Relaxed structures from a DFT study of an adlayer of N(CH3)2 on Si-terminated TaSi2(10-12)

They can include metastable forms and reference structures, such as a clean host or a free molecule. Learned potentials proposed many of the starting structures, and made any amorphous part.

A slab (C18H54N9Si60Ta27), relaxed in rev-vdW-DF2 with the first 45 atoms held:
168
Lattice="14.3049 0 0 -4.6427 10.6756 0 0 0 25" pbc="T T F"
Si 10.787 1.638 6
Si 6.519 2.264 6.038
Si -0.298 5.197 6
Si 9.74 5.822 6.038
Si 2.923 8.755 6
Si -1.344 9.381 6.038
Si 13.721 0.529 6.488
Si 2.636 4.087 6.488
Si 5.857 7.646 6.488
Ta 8.317 0.564 6.88
Si 4.068 1.101 6.86
Ta 11.538 4.123 6.88
Si 7.289 4.66 6.86
Ta 0.454 7.681 6.88
Si 10.509 8.218 6.86
Ta 0.257 3.004 7.31
Ta 3.478 6.563 7.31
Ta 6.698 10.121 7.31
Ta 1.67 0.107 7.74
Ta 4.891 3.665 7.74
Ta 8.112 7.224 7.74
Si 9.069 3.049 7.759
Si -2.015 6.607 7.759
Si 1.205 10.166 7.759
Si 12.182 1.921 8.132
Si 1.098 5.48 8.132
Si 4.319 9.038 8.132
Si 6.761 2.045 8.581
Si 2.493 2.671 8.62
Si 9.981 5.604 8.581
Si 5.714 6.229 8.62
Si -1.103 9.162 8.581
Si 8.935 9.788 8.62
Si 9.695 0.936 9.069
Si -1.389 4.494 9.069
Si 1.831 8.053 9.069
Si 0.042 1.508 9.442
Si 3.263 5.067 9.442
Si 6.483 8.625 9.442
Ta 4.291 0.971 9.461
Ta 7.512 4.53 9.461
Ta 10.733 8.088 9.461
Ta 10.536 3.411 9.891
Ta -0.548 6.97 9.891
Ta 2.672 10.528 9.891
Ta 11.946 0.529 10.273
Si 5.05 3.474 10.317
Ta 0.867 4.078 10.289
Si 8.251 6.997 10.298
Ta 4.097 7.632 10.273
Si -2.819 10.594 10.294
Si 8.176 2.321 10.709
Si 11.411 5.87 10.671
Si 0.314 9.418 10.692
Si 12.783 3.063 11.131
Si 4.915 10.202 11.132
Si 1.693 6.636 11.172
Si 9.095 9.59 11.246
Si 2.657 2.478 11.273
Si 5.911 6.022 11.326
Si 5.655 1.346 11.745
Si -2.152 8.481 11.706
Si 8.863 4.876 11.851
Ta 0.282 1.404 11.979
Ta 3.496 4.974 11.979
Ta 6.722 8.554 12.004
Si 2.499 9.006 12.14
Si 10.383 1.893 12.217
Si -0.685 5.457 12.153
Ta 3.287 0.221 12.335
Ta 9.768 7.341 12.286
Ta 6.526 3.75 12.383
Ta 7.924 0.818 12.83
Ta 11.202 4.419 12.782
Si 12.26 0.409 12.884
Si 1.155 4.038 12.93
Si 4.354 7.578 12.851
Ta 0.107 7.916 12.85
Si -3.805 9.84 13.231
Si 4.05 2.765 13.265
Si 7.487 6.402 13.26
Si -2.267 6.799 13.435
Si 0.917 10.287 13.484
Si -1.037 3.034 13.727
Si 8.858 3.083 13.712
Si 5.348 10.184 13.748
Si 2.313 6.664 13.917
H 5.26 5.026 14.383
H 6.638 3.785 14.463
H 2.58 0.676 14.587
N 6.671 0.178 14.832
H 11.346 4.192 14.796
N -1.169 7.423 14.787
H 9.188 7.649 14.751
C 6.205 4.767 14.894
H 10.08 5.559 14.9
N 7.145 5.839 14.914
N 10.076 9.547 14.923
N 3.595 2.481 14.959
H 2.993 8.971 14.985
H -0.442 5.447 15.097
H -1.87 9.386 15.108
H 4.949 7.237 15.191
H 7.21 8.688 15.219
H 5.867 2.074 15.292
C 10.388 4.585 15.308
C 3.218 1.156 15.37
N 9.331 3.609 15.354
H 0.519 0.875 15.474
N -0.864 2.838 15.484
C 9.798 8.243 15.466
N 5.716 10.106 15.462
H 4.053 0.474 15.583
H 11.472 2.133 15.633
H 1.121 3.464 15.646
N 2.996 6.491 15.588
C 2.409 9.653 15.606
C -0.825 6.298 15.672
H 10.687 7.633 15.707
C -1.391 8.581 15.662
C 6.324 1.222 15.799
H 3.724 4.42 15.752
H 5.946 4.431 15.905
C -4.194 10.566 15.943
H 9.021 0.912 15.999
C 4.28 7.004 16.03
H -0.419 8.928 16.046
H 1.517 9.119 15.977
C 6.73 9.268 16.018
C 3.714 3.379 16.091
C 7.65 6.191 16.233
H 2.6 1.215 16.278
H 7.23 1.54 16.323
C 12.338 2.352 16.274
C 0.278 3.175 16.29
H 10.826 4.77 16.305
H -1.708 5.976 16.258
H 8.73 6.023 16.341
H -0.069 6.646 16.381
H 9.217 8.346 16.395
C 9.758 0.256 16.469
H 1.401 5.495 16.539
H 7.451 7.224 16.508
H -2.014 8.312 16.535
H 3 9.949 16.476
H 7.499 9.864 16.544
H 9.185 10.544 16.541
H 5.628 0.84 16.568
H 4.161 7.927 16.632
H 4.61 3.174 16.715
H 7.671 3.413 16.683
C 8.768 3.404 16.684
H 4.786 6.264 16.683
H -3.36 10.422 16.659
H 12.611 1.423 16.81
H 2.849 3.249 16.763
C 2.221 6.172 16.773
H 6.292 8.584 16.77
H 0.602 2.329 16.932
H 10.516 0.876 16.98
H 0.048 4.013 16.981
H 7.147 5.567 16.986
H 12.03 3.084 17.052
H 9.1 2.468 17.158
H 1.819 7.078 17.278
H 4.632 10.33 17.268
H 9.086 4.219 17.35
H 2.864 5.662 17.515

A slab (C18H54N9Si60Ta27), relaxed in rev-vdW-DF2 with the first 45 atoms held:
168
Lattice="14.3049 0 0 -4.6427 10.6756 0 0 0 25" pbc="T T F"
Si 10.787 1.638 6
Si 6.519 2.264 6.038
Si -0.298 5.197 6
Si 9.74 5.822 6.038
Si 2.923 8.755 6
Si -1.344 9.381 6.038
Si 13.721 0.529 6.488
Si 2.636 4.087 6.488
Si 5.857 7.646 6.488
Ta 8.317 0.564 6.88
Si 4.068 1.101 6.86
Ta 11.538 4.123 6.88
Si 7.289 4.66 6.86
Ta 0.454 7.681 6.88
Si 10.509 8.218 6.86
Ta 0.257 3.004 7.31
Ta 3.478 6.563 7.31
Ta 6.698 10.121 7.31
Ta 1.67 0.107 7.74
Ta 4.891 3.665 7.74
Ta 8.112 7.224 7.74
Si 9.069 3.049 7.759
Si -2.015 6.607 7.759
Si 1.205 10.166 7.759
Si 12.182 1.921 8.132
Si 1.098 5.48 8.132
Si 4.319 9.038 8.132
Si 6.761 2.045 8.581
Si 2.493 2.671 8.62
Si 9.981 5.604 8.581
Si 5.714 6.229 8.62
Si -1.103 9.162 8.581
Si 8.935 9.788 8.62
Si 9.695 0.936 9.069
Si -1.389 4.494 9.069
Si 1.831 8.053 9.069
Si 0.042 1.508 9.442
Si 3.263 5.067 9.442
Si 6.483 8.625 9.442
Ta 4.291 0.971 9.461
Ta 7.512 4.53 9.461
Ta 10.733 8.088 9.461
Ta 10.536 3.411 9.891
Ta -0.548 6.97 9.891
Ta 2.672 10.528 9.891
Ta 11.948 0.529 10.277
Si 5.051 3.476 10.31
Ta 0.868 4.08 10.287
Si 8.254 7.002 10.301
Ta 4.096 7.631 10.271
Si -2.82 10.592 10.302
Si 8.177 2.316 10.705
Si 11.408 5.873 10.673
Si 0.312 9.419 10.69
Si 12.785 3.068 11.131
Si 4.916 10.201 11.135
Si 1.691 6.636 11.167
Si 2.652 2.476 11.28
Si 5.911 6.024 11.319
Si 9.1 9.589 11.254
Si -2.158 8.483 11.71
Si 5.658 1.341 11.75
Si 8.868 4.884 11.842
Ta 0.277 1.404 11.985
Ta 3.499 4.985 11.968
Ta 6.72 8.553 12.009
Si 2.51 8.997 12.136
Si 10.391 1.887 12.202
Si -0.683 5.452 12.153
Ta 3.298 0.217 12.342
Ta 9.763 7.342 12.3
Ta 6.534 3.749 12.368
Ta 7.925 0.821 12.828
Ta 11.203 4.421 12.78
Ta 0.103 7.912 12.841
Si 12.258 0.408 12.89
Si 1.154 4.03 12.928
Si 4.361 7.571 12.852
Si 4.107 2.792 13.215
Si 7.463 6.382 13.258
Si -3.824 9.855 13.27
Si -2.265 6.797 13.435
Si 0.944 10.265 13.468
Si -1.063 3.015 13.726
Si 8.876 3.085 13.665
Si 5.345 10.199 13.761
Si 2.314 6.652 13.91
H 6.693 3.719 14.456
H 5.271 4.907 14.46
H 3.387 0.431 14.564
H 9.234 7.603 14.728
H 11.319 4.244 14.831
N -1.166 7.435 14.785
N 6.619 0.114 14.888
N 3.67 2.497 14.895
C 6.248 4.678 14.919
N 7.139 5.794 14.904
H 1.893 1.365 14.957
H 10.041 5.573 15.013
H 3.068 8.976 14.973
N 10.046 9.532 14.967
H -0.428 5.466 15.092
H -1.943 9.369 15.122
C 2.966 1.28 15.17
H 4.966 7.183 15.176
N 9.315 3.585 15.303
H 7.33 8.892 15.268
C 10.352 4.579 15.36
H 5.805 1.977 15.467
N -0.893 2.797 15.486
C 9.831 8.195 15.459
N 5.69 10.147 15.481
H 0.204 0.824 15.65
H 11.46 2.037 15.619
N 2.999 6.476 15.582
C 2.382 9.556 15.595
H 1.023 3.593 15.67
H 3.731 4.428 15.735
C -0.817 6.312 15.67
H 10.741 7.609 15.672
C -1.399 8.594 15.659
H 1.512 8.925 15.841
C 6.072 1.016 15.906
H 6.063 4.316 15.94
H 8.852 0.824 16.028
C 3.68 3.38 16.045
C 4.295 6.965 16.018
H -0.431 8.994 15.999
C -4.237 10.5 16.046
C 6.757 9.392 16.06
H 3.107 0.953 16.218
C 7.584 6.242 16.212
C 12.311 2.288 16.268
C 0.212 3.215 16.306
H -1.701 5.982 16.251
H 7.473 7.313 16.336
H 5.173 0.581 16.38
H 7.86 2.598 16.429
H 10.756 4.693 16.383
H 8.633 5.99 16.431
H -0.065 6.662 16.381
H 9.255 8.24 16.395
C 9.647 0.234 16.489
H 1.395 5.503 16.544
H 2.878 9.818 16.534
H 2.76 3.257 16.634
C 8.706 3.269 16.58
H 4.2 7.891 16.621
H -1.975 8.306 16.558
H 7.436 10.048 16.633
H -3.289 10.499 16.619
H 6.809 1.146 16.713
H 4.519 3.147 16.737
H 4.786 6.214 16.667
H 12.605 1.375 16.822
C 2.229 6.164 16.772
H 6.358 8.65 16.778
H 9.277 10.259 16.774
H 0.611 2.388 16.931
H 10.345 0.914 17.008
H 11.977 3.022 17.03
H -0.091 4.018 17.011
H 6.963 5.771 16.99
H 8.332 4.156 17.111
H 9.426 2.771 17.256
H 1.845 7.073 17.285
H 4.58 10.254 17.279
H 2.87 5.64 17.506

A slab (C20H60N10Si60Ta27), relaxed in rev-vdW-DF2 with the first 45 atoms held:
177
Lattice="14.3049 0 0 -4.6427 10.6756 0 0 0 25" pbc="T T F"
Si 10.787 1.638 6
Si 6.519 2.264 6.038
Si -0.298 5.197 6
Si 9.74 5.822 6.038
Si 2.923 8.755 6
Si -1.344 9.381 6.038
Si 13.721 0.529 6.488
Si 2.636 4.087 6.488
Si 5.857 7.646 6.488
Ta 8.317 0.564 6.88
Si 4.068 1.101 6.86
Ta 11.538 4.123 6.88
Si 7.289 4.66 6.86
Ta 0.454 7.681 6.88
Si 10.509 8.218 6.86
Ta 0.257 3.004 7.31
Ta 3.478 6.563 7.31
Ta 6.698 10.121 7.31
Ta 1.67 0.107 7.74
Ta 4.891 3.665 7.74
Ta 8.112 7.224 7.74
Si 9.069 3.049 7.759
Si -2.015 6.607 7.759
Si 1.205 10.166 7.759
Si 12.182 1.921 8.132
Si 1.098 5.48 8.132
Si 4.319 9.038 8.132
Si 6.761 2.045 8.581
Si 2.493 2.671 8.62
Si 9.981 5.604 8.581
Si 5.714 6.229 8.62
Si -1.103 9.162 8.581
Si 8.935 9.788 8.62
Si 9.695 0.936 9.069
Si -1.389 4.494 9.069
Si 1.831 8.053 9.069
Si 0.042 1.508 9.442
Si 3.263 5.067 9.442
Si 6.483 8.625 9.442
Ta 4.291 0.971 9.461
Ta 7.512 4.53 9.461
Ta 10.733 8.088 9.461
Ta 10.536 3.411 9.891
Ta -0.548 6.97 9.891
Ta 2.672 10.528 9.891
Ta 11.955 0.534 10.286
Si 5.063 3.447 10.322
Ta 0.871 4.077 10.284
Si 8.268 7.016 10.302
Ta 4.085 7.645 10.274
Si -2.79 10.594 10.306
Si 8.17 2.306 10.718
Si 11.416 5.842 10.681
Si 0.31 9.453 10.721
Si 12.774 3.08 11.154
Si 1.7 6.648 11.158
Si 4.915 10.209 11.173
Si 2.68 2.488 11.287
Si 5.918 6.047 11.319
Si 9.102 9.609 11.275
Si -2.17 8.528 11.674
Si 5.685 1.298 11.783
Si 8.946 4.915 11.796
Ta 0.292 1.424 11.96
Ta 3.504 5.007 11.972
Ta 6.74 8.573 11.988
Si -0.727 5.461 12.147
Si 2.46 9.016 12.129
Si 10.334 1.946 12.226
Ta 9.826 7.353 12.28
Ta 3.337 0.241 12.37
Ta 6.589 3.774 12.358
Si 4.344 7.598 12.846
Ta 0.07 7.972 12.8
Si 12.198 0.524 12.896
Ta 7.947 0.783 12.874
Si 1.123 4.055 12.9
Ta 11.26 4.438 12.867
Si 4.262 2.797 13.15
Si 7.547 6.426 13.205
Si -3.704 9.894 13.211
Si -2.207 6.803 13.6
Si 8.832 3.206 13.702
Si -0.995 2.875 13.848
Si 2.092 6.566 13.845
Si 5.404 10.148 13.886
H 5.197 5.221 14.232
H 3.035 0.513 14.39
H 1.826 1.894 14.407
H 6.485 3.888 14.393
Si 0.381 9.913 14.432
H 9.687 7.609 14.666
N 3.86 2.441 14.837
C 6.108 4.91 14.779
N 7.147 5.886 14.85
N 2.053 10.671 14.751
C 2.768 1.522 14.852
H 2.77 8.687 14.887
H 7.696 8.739 14.864
N -3.993 9.61 14.917
N 11.684 5.561 14.965
H -0.542 5.316 15.2
H 4.682 6.994 15.232
H 10.49 1.579 15.336
H 6.071 1.938 15.319
H 8.09 10.391 15.301
H 9.6 5.706 15.381
C 10.224 8.271 15.389
N 9.078 3.148 15.459
H 11.204 3.179 15.478
H 1.274 3.783 15.482
N 2.675 6.423 15.54
C 2.699 9.578 15.508
N 6.044 9.874 15.533
C 6.768 1.162 15.65
H 7.793 1.538 15.608
N -0.474 2.584 15.576
H -3.085 7.846 15.577
C 7.454 9.535 15.58
H 0.633 0.835 15.764
C 10.356 2.565 15.811
H 3.568 4.343 15.767
H 5.784 4.624 15.78
C -1.452 5.346 15.811
H -0.763 7.863 15.801
H 3.695 9.882 15.806
H 2.583 1.19 15.872
C 10.557 5.612 15.902
C 3.87 3.313 16.008
C 3.978 6.788 16.046
C 7.183 6.592 16.127
N -0.297 9.869 16.104
C -3.846 10.477 16.061
C 0.631 3.269 16.209
H 6.464 7.422 16.189
H 12.27 1.339 16.267
H 0.736 6.218 16.329
H 8.183 6.984 16.329
H 9.664 8.235 16.34
H 7.235 3.624 16.377
H -1.565 4.414 16.368
H 2.114 9.344 16.418
H 4.855 3.311 16.505
H 10.55 4.68 16.468
C 13.036 2.013 16.648
C 8.29 3.505 16.619
H -1.373 6.16 16.552
C -0.749 8.594 16.617
H 7.737 9.204 16.591
H -2.868 10.345 16.552
H 6.557 0.882 16.692
H 4.398 6.002 16.704
C 1.765 6.341 16.664
H 10.693 6.404 16.658
H 3.913 7.705 16.666
H 9.361 0.284 16.816
H 1.237 2.546 16.788
H 3.166 2.929 16.757
H 9.698 10.208 16.813
H 4.574 1.153 16.885
H 10.417 2.438 16.901
H 0.283 4.017 16.947
H 6.943 5.882 16.935
C 5.548 10.244 16.855
H 8.636 4.437 17.104
H -1.763 8.664 17.061
C 4.381 0.132 17.21
H -0.62 1.439 17.334
H 12.556 2.79 17.28
H 2.029 5.492 17.328
H 1.82 7.257 17.284
H 10.989 0.051 17.445
H 8.352 2.707 17.383
H -0.079 8.224 17.421
H 5.209 9.359 17.433
H 3.412 0.122 17.753
H 0.507 10.529 17.966

A slab (C20H60N10Si60Ta27), relaxed in rev-vdW-DF2 with the first 45 atoms held:
177
Lattice="14.3049 0 0 -4.6427 10.6756 0 0 0 25" pbc="T T F"
Si 10.787 1.638 6
Si 6.519 2.264 6.038
Si -0.298 5.197 6
Si 9.74 5.822 6.038
Si 2.923 8.755 6
Si -1.344 9.381 6.038
Si 13.721 0.529 6.488
Si 2.636 4.087 6.488
Si 5.857 7.646 6.488
Ta 8.317 0.564 6.88
Si 4.068 1.101 6.86
Ta 11.538 4.123 6.88
Si 7.289 4.66 6.86
Ta 0.454 7.681 6.88
Si 10.509 8.218 6.86
Ta 0.257 3.004 7.31
Ta 3.478 6.563 7.31
Ta 6.698 10.121 7.31
Ta 1.67 0.107 7.74
Ta 4.891 3.665 7.74
Ta 8.112 7.224 7.74
Si 9.069 3.049 7.759
Si -2.015 6.607 7.759
Si 1.205 10.166 7.759
Si 12.182 1.921 8.132
Si 1.098 5.48 8.132
Si 4.319 9.038 8.132
Si 6.761 2.045 8.581
Si 2.493 2.671 8.62
Si 9.981 5.604 8.581
Si 5.714 6.229 8.62
Si -1.103 9.162 8.581
Si 8.935 9.788 8.62
Si 9.695 0.936 9.069
Si -1.389 4.494 9.069
Si 1.831 8.053 9.069
Si 0.042 1.508 9.442
Si 3.263 5.067 9.442
Si 6.483 8.625 9.442
Ta 4.291 0.971 9.461
Ta 7.512 4.53 9.461
Ta 10.733 8.088 9.461
Ta 10.536 3.411 9.891
Ta -0.548 6.97 9.891
Ta 2.672 10.528 9.891
Ta 11.952 0.529 10.276
Si 5.067 3.449 10.329
Ta 0.869 4.084 10.284
Si 8.271 7.004 10.294
Ta 4.085 7.648 10.282
Si -2.794 10.597 10.313
Si 8.174 2.311 10.724
Si 11.419 5.838 10.682
Si 0.313 9.458 10.727
Si 12.777 3.073 11.146
Si 1.692 6.663 11.17
Si 4.915 10.207 11.173
Si 2.665 2.484 11.282
Si 5.905 6.028 11.319
Si 9.1 9.609 11.283
Si -2.164 8.534 11.643
Si 5.679 1.289 11.794
Si 8.937 4.888 11.839
Ta 0.281 1.402 11.979
Ta 3.495 5.021 11.966
Ta 6.738 8.557 11.974
Si -0.727 5.474 12.136
Si 10.337 1.947 12.222
Si 2.463 9.044 12.166
Ta 9.825 7.351 12.264
Ta 3.322 0.242 12.386
Ta 6.604 3.754 12.361
Ta 0.063 7.995 12.814
Si 12.176 0.518 12.875
Ta 7.956 0.817 12.876
Si 1.13 4.083 12.904
Ta 11.259 4.444 12.879
Si 4.343 7.599 12.854
Si 4.221 2.824 13.131
Si 7.524 6.391 13.171
Si -3.725 9.829 13.289
Si -2.227 6.857 13.581
Si -1.015 2.93 13.782
Si 8.952 3.121 13.898
Si 2.113 6.68 13.865
Si 5.417 10.085 13.895
H 1.711 1.824 14.349
H 3.035 0.542 14.406
H 6.611 3.846 14.416
H 5.199 5.047 14.449
Si 0.394 9.97 14.427
N 6.654 0.167 14.749
H 7.934 8.924 14.679
C 2.675 1.544 14.821
N 3.681 2.546 14.787
N 7.136 5.885 14.814
C 6.192 4.811 14.87
N 11.768 5.581 14.9
H 9.783 7.568 14.861
H 2.93 8.948 15.021
N -3.93 9.572 15.029
H -0.455 5.381 15.167
H 4.694 7.014 15.233
H 8.076 10.595 15.235
H 5.531 1.874 15.292
H 9.684 5.65 15.252
H 7.289 2.069 15.454
N -0.642 2.608 15.512
C 7.602 9.627 15.453
N 6.15 9.724 15.508
C 6.457 1.38 15.589
H 1.174 3.652 15.627
N 2.675 6.53 15.554
C 10.315 8.241 15.559
C 2.733 9.862 15.588
H 9.895 1.16 15.703
N 8.982 3.049 15.736
H 3.414 4.453 15.688
H -2.99 7.824 15.745
H 0.492 0.836 15.759
H 2.493 1.234 15.849
H 11.786 1.74 15.763
C -1.375 5.418 15.761
C 10.62 5.475 15.793
H 6.499 7.641 15.823
H -0.67 7.919 15.793
C 3.696 3.424 15.949
H 6.052 4.469 15.903
H 3.671 10.317 15.888
C 7.114 6.752 15.989
C 3.994 6.827 16.055
N -0.29 9.941 16.105
C -3.903 10.515 16.123
H 10.601 4.448 16.166
C 0.456 3.143 16.281
H 8.129 7.061 16.266
C 9.455 1.867 16.41
C 12.604 2.135 16.371
H 4.68 3.423 16.448
H -1.488 4.512 16.351
H 8.171 4.878 16.383
H 0.748 6.271 16.358
H 7.981 9.28 16.424
H -1.329 6.258 16.474
H 9.776 8.231 16.524
H 2.148 9.608 16.495
C -0.685 8.646 16.613
H 6.411 1.107 16.651
H 2.982 3.057 16.697
H 4.387 6.007 16.688
H 10.709 6.153 16.664
C 1.78 6.378 16.683
H 3.972 7.732 16.692
H -2.935 10.504 16.653
C 8.403 3.89 16.761
H 6.693 6.202 16.846
H 4.383 1.235 16.931
H 0.978 2.349 16.851
C 5.759 9.754 16.917
H 9.648 10.237 16.88
H 8.634 1.361 16.956
H 12.193 2.939 17.02
H 0.118 3.874 17.041
H 12.96 1.339 17.051
H -1.698 8.675 17.059
H 4.682 9.796 17.081
C 4.321 0.189 17.229
H 10.204 2.133 17.179
H 7.483 3.432 17.191
H 2.056 5.491 17.29
H 1.846 7.257 17.355
H 0.002 8.299 17.414
H 6.12 8.842 17.43
H 6.214 10.612 17.447
H 9.108 4.003 17.609
H 3.377 0.053 17.796
H 0.496 10.665 17.958

A slab (C20H60N10Si60Ta27), relaxed in rev-vdW-DF2 with the first 45 atoms held:
177
Lattice="14.3049 0 0 -4.6427 10.6756 0 0 0 25" pbc="T T F"
Si 10.787 1.638 6
Si 6.519 2.264 6.038
Si -0.298 5.197 6
Si 9.74 5.822 6.038
Si 2.923 8.755 6
Si -1.344 9.381 6.038
Si 13.721 0.529 6.488
Si 2.636 4.087 6.488
Si 5.857 7.646 6.488
Ta 8.317 0.564 6.88
Si 4.068 1.101 6.86
Ta 11.538 4.123 6.88
Si 7.289 4.66 6.86
Ta 0.454 7.681 6.88
Si 10.509 8.218 6.86
Ta 0.257 3.004 7.31
Ta 3.478 6.563 7.31
Ta 6.698 10.121 7.31
Ta 1.67 0.107 7.74
Ta 4.891 3.665 7.74
Ta 8.112 7.224 7.74
Si 9.069 3.049 7.759
Si -2.015 6.607 7.759
Si 1.205 10.166 7.759
Si 12.182 1.921 8.132
Si 1.098 5.48 8.132
Si 4.319 9.038 8.132
Si 6.761 2.045 8.581
Si 2.493 2.671 8.62
Si 9.981 5.604 8.581
Si 5.714 6.229 8.62
Si -1.103 9.162 8.581
Si 8.935 9.788 8.62
Si 9.695 0.936 9.069
Si -1.389 4.494 9.069
Si 1.831 8.053 9.069
Si 0.042 1.508 9.442
Si 3.263 5.067 9.442
Si 6.483 8.625 9.442
Ta 4.291 0.971 9.461
Ta 7.512 4.53 9.461
Ta 10.733 8.088 9.461
Ta 10.536 3.411 9.891
Ta -0.548 6.97 9.891
Ta 2.672 10.528 9.891
Ta 11.952 0.529 10.276
Si 5.067 3.449 10.329
Ta 0.869 4.084 10.284
Si 8.272 7.004 10.294
Ta 4.085 7.649 10.282
Si -2.795 10.597 10.312
Si 8.174 2.311 10.724
Si 11.42 5.838 10.681
Si 0.314 9.458 10.726
Si 12.777 3.074 11.146
Si 1.693 6.664 11.171
Si 4.915 10.208 11.173
Si 2.666 2.485 11.282
Si 5.905 6.029 11.318
Si 9.1 9.61 11.283
Si -2.164 8.534 11.644
Si 5.679 1.289 11.795
Si 8.937 4.888 11.838
Ta 0.282 1.403 11.978
Ta 3.495 5.022 11.966
Ta 6.738 8.558 11.974
Si -0.726 5.475 12.138
Si 10.337 1.948 12.223
Si 2.463 9.045 12.166
Ta 9.825 7.351 12.264
Ta 3.324 0.242 12.384
Ta 6.603 3.755 12.361
Ta 0.064 7.997 12.813
Si 12.178 0.52 12.874
Ta 7.957 0.819 12.877
Si 1.131 4.082 12.904
Ta 11.258 4.445 12.878
Si 4.343 7.601 12.854
Si 4.222 2.825 13.131
Si 7.524 6.392 13.169
Si -3.722 9.831 13.288
Si -2.225 6.856 13.581
Si -1.015 2.929 13.782
Si 8.952 3.127 13.897
Si 2.114 6.68 13.865
Si 5.42 10.087 13.895
H 3.035 0.548 14.404
H 1.712 1.829 14.357
H 6.609 3.849 14.415
Si 0.394 9.968 14.427
H 5.197 5.052 14.453
N 6.655 0.167 14.75
H 7.937 8.923 14.68
C 2.678 1.548 14.826
N 3.684 2.55 14.788
N 7.136 5.888 14.813
C 6.192 4.815 14.87
N 11.767 5.581 14.901
H 9.791 7.566 14.855
H 2.931 8.948 15.02
N -3.925 9.571 15.026
H -0.455 5.38 15.166
H 4.695 7.022 15.232
H 8.086 10.596 15.225
H 5.532 1.873 15.292
H 9.684 5.651 15.254
H 7.291 2.066 15.456
N -0.639 2.605 15.511
C 7.609 9.631 15.45
N 6.157 9.732 15.507
C 6.458 1.379 15.59
H 1.175 3.653 15.626
N 2.677 6.534 15.555
C 10.319 8.24 15.556
C 2.734 9.862 15.588
H 9.896 1.167 15.697
N 8.979 3.055 15.735
H 3.427 4.458 15.689
H -2.987 7.825 15.749
H 0.503 0.834 15.76
H 11.79 1.734 15.764
C -1.375 5.416 15.761
C 10.62 5.475 15.794
H 6.502 7.647 15.82
H -0.652 7.911 15.796
H 2.501 1.238 15.854
C 3.702 3.427 15.95
H 6.055 4.473 15.903
H 3.673 10.317 15.887
C 7.115 6.757 15.987
C 3.996 6.834 16.055
N -0.29 9.937 16.106
C -3.892 10.513 16.122
H 10.6 4.448 16.167
C 0.457 3.142 16.28
H -1.49 4.509 16.349
H 8.13 7.064 16.265
C 9.456 1.873 16.406
C 12.609 2.129 16.371
H 8.17 4.883 16.388
H 0.753 6.263 16.362
H 7.988 9.289 16.423
H 4.685 3.42 16.451
H -1.328 6.255 16.475
H 9.773 8.23 16.517
H 2.149 9.607 16.494
C -0.671 8.638 16.616
H -2.922 10.498 16.648
H 6.411 1.106 16.651
H 2.984 3.064 16.696
H 4.391 6.013 16.687
H 10.709 6.153 16.665
C 1.786 6.368 16.685
H 3.974 7.738 16.693
C 8.4 3.894 16.762
H 6.692 6.208 16.844
H 4.382 1.23 16.935
H 0.98 2.349 16.85
C 5.766 9.764 16.916
H 9.66 10.235 16.88
H 12.967 1.332 17.049
H 8.636 1.364 16.953
H 12.199 2.931 17.022
H 0.117 3.873 17.04
H -1.684 8.659 17.065
H 4.689 9.807 17.081
C 4.321 0.183 17.231
H 10.205 2.14 17.174
H 7.481 3.435 17.191
H 2.065 5.475 17.282
H 1.852 7.24 17.366
H 0.021 8.3 17.415
H 6.127 8.852 17.429
H 6.221 10.622 17.445
H 9.106 4.003 17.61
H 3.379 0.045 17.8
H 0.498 10.659 17.958
